Relaxed structures: Fm-3m Ir(110) on F-43m GaAs(110)

2 cells of Ir(110) on 1 of GaAs(110), with [001] along [1-10]; the film is strained by +4.2% and +4.2% in the plane and −1.7% along its normal. The learned potential PET-MAD placed the film on the substrate, for up to three pairs of terminations. DFT then relaxed up to 6 Å on each side of the interface, with the rest of the substrate held and the rest of the film rigid, and the same atoms of each slab alone.

The interface (As12Ga12Ir18), relaxed in r2SCAN+rVV10:
42
Lattice="3.9949 0 0 0 5.6497 0 0 0 48" pbc="T T F"
As 3.987 1.229 6.746
Ga 1.99 2.421 7.415
Ga 3.994 0.015 8.899
As 1.995 4.246 8.999
As 3.994 1.387 10.965
Ga 1.997 2.811 10.996
Ga 0 0 12.978
As 1.998 4.237 12.978
As 0 1.412 14.976
Ga 1.998 2.825 14.976
Ga 0 0 16.973
As 1.998 4.237 16.973
As 0 1.412 18.971
Ga 1.998 2.825 18.971
Ga 0 0 20.968
As 1.998 4.237 20.968
As 0 1.412 22.966
Ga 1.998 2.825 22.966
As 1.998 4.263 24.919
Ga 0 0.007 24.998
Ga 1.999 2.745 26.785
As 0.001 1.36 27.058
As 2 3.886 28.958
Ga 0.002 0.984 29.569
Ir 1.999 2.433 30.768
Ir 1.999 5.354 30.754
Ir 0.001 1.076 32.111
Ir 0.001 3.885 32.09
Ir 1.999 2.498 33.399
Ir 1.999 5.282 33.385
Ir 0.002 1.064 34.758
Ir 0.002 3.889 34.75
Ir 1.998 2.477 36.072
Ir 1.998 5.302 36.072
Ir 0.001 1.065 37.386
Ir 0.001 3.89 37.386
Ir 2.003 2.478 38.727
Ir 2.003 5.303 38.727
Ir 0.004 1.064 40.149
Ir 0.004 3.889 40.149
Ir 2.001 2.481 41.254
Ir 2.001 5.306 41.254

The strained slab of Fm-3m Ir(110) alone (Ir18), relaxed in r2SCAN+rVV10:
18
Lattice="3.9949 0 0 0 5.6497 0 0 0 24" pbc="T T F"
Ir 1.997 2.455 6.858
Ir 1.997 5.28 6.858
Ir 3.994 1.044 7.948
Ir 3.994 3.868 7.948
Ir 1.997 2.456 9.38
Ir 1.997 5.281 9.38
Ir 0 1.043 10.683
Ir 0 3.868 10.683
Ir 1.996 2.455 12.003
Ir 1.996 5.28 12.003
Ir 3.994 1.044 13.317
Ir 3.994 3.869 13.317
Ir 2.001 2.457 14.658
Ir 2.001 5.282 14.658
Ir 0.002 1.043 16.08
Ir 0.002 3.868 16.08
Ir 1.999 2.46 17.185
Ir 1.999 5.285 17.185
